Relaxed structures: Fm-3m Pt(111) on Pm-3m MgAg(111)

3 cells of Pt(111) on 1 of MgAg(111), with [11-2] along [10-1]; the film is strained by −3.6% and −3.6% in the plane and +4.9% along its normal. The learned potential PET-MAD placed the film on the substrate, for up to three pairs of terminations. DFT then relaxed up to 6 Å on each side of the interface, with the rest of the substrate held and the rest of the film rigid, and the same atoms of each slab alone.

The interface (Ag7Mg7Pt18), relaxed in r2SCAN+rVV10:
32
Lattice="4.6468 0 0 -2.3234 4.0243 0 0 0 40.32" pbc="T T F"
Ag 2.327 1.344 7.259
Mg 0.003 0.003 7.941
Ag 0.001 2.687 8.703
Mg 2.325 1.343 9.89
Ag 0.001 0.001 10.787
Mg 0.002 2.683 11.662
Ag 2.323 1.341 12.647
Mg 0 0 13.596
Ag -0.015 2.688 14.562
Mg 2.291 1.351 15.505
Ag 4.612 0.007 16.365
Mg -0.042 2.693 17.47
Ag 2.244 1.374 18.302
Mg 4.536 0.044 19.038
Pt 0.774 2.199 20.624
Pt 3.085 0.864 20.988
Pt -1.482 3.5 21.253
Pt 0.278 3.509 23.446
Pt 0.258 0.855 23.47
Pt 2.582 2.164 23.515
Pt 2.451 0.866 25.881
Pt 0.128 2.212 25.861
Pt 2.451 3.553 25.893
Pt -0.08 0.903 28.269
Pt 2.243 2.244 28.269
Pt -0.08 3.586 28.269
Pt 1.467 0.898 30.638
Pt -0.857 2.239 30.638
Pt 1.467 3.58 30.638
Pt 3.012 0.899 33.054
Pt 0.689 2.24 33.054
Pt -1.635 3.582 33.054

The strained slab of Fm-3m Pt(111) alone (Pt18), relaxed in r2SCAN+rVV10:
18
Lattice="4.6468 0 0 -2.3234 4.0243 0 0 0 25.6" pbc="T T F"
Pt 3.056 0.719 6.846
Pt 0.733 2.061 6.846
Pt -1.591 3.402 6.846
Pt -0.256 1.094 9.255
Pt 2.068 2.435 9.255
Pt -0.256 3.776 9.255
Pt 3.287 0.34 11.63
Pt 0.964 1.681 11.63
Pt -1.36 3.023 11.63
Pt -0.113 0.865 14.016
Pt 2.21 2.207 14.016
Pt -0.113 3.548 14.016
Pt 1.434 0.86 16.385
Pt -0.889 2.201 16.385
Pt 1.434 3.543 16.385
Pt 2.979 0.861 18.802
Pt 0.656 2.203 18.802
Pt -1.668 3.544 18.802

The interface (Ag7Mg7Pt18), relaxed in r2SCAN+rVV10:
32
Lattice="4.6468 0 0 -2.3234 4.0243 0 0 0 40.32" pbc="T T F"
Mg 0.002 2.686 7.177
Ag 2.328 1.342 8.142
Mg 0.001 0 8.969
Ag -0.001 2.684 9.968
Mg 2.324 1.341 10.92
Ag 4.645 0 11.833
Mg 0 2.683 12.775
Ag 2.323 1.341 13.724
Mg 0 0.001 14.686
Ag 0.001 2.684 15.699
Mg 2.328 1.341 16.43
Ag -0.004 0.016 17.594
Mg 0 2.704 18.939
Ag 2.32 1.363 18.987
Pt 1.546 0.01 21.224
Pt -0.747 1.352 21.216
Pt 1.562 2.718 21.23
Pt 3.119 0.015 23.629
Pt 0.797 1.359 23.628
Pt -1.524 2.699 23.63
Pt 0.087 0.095 25.99
Pt 2.41 1.437 25.997
Pt 0.088 2.778 26.005
Pt 1.693 0.177 28.36
Pt -0.63 1.519 28.36
Pt 1.693 2.86 28.36
Pt 3.241 0.172 30.729
Pt 0.917 1.514 30.729
Pt -1.406 2.855 30.729
Pt 0.139 0.173 33.145
Pt 2.462 1.515 33.145
Pt 0.139 2.856 33.145
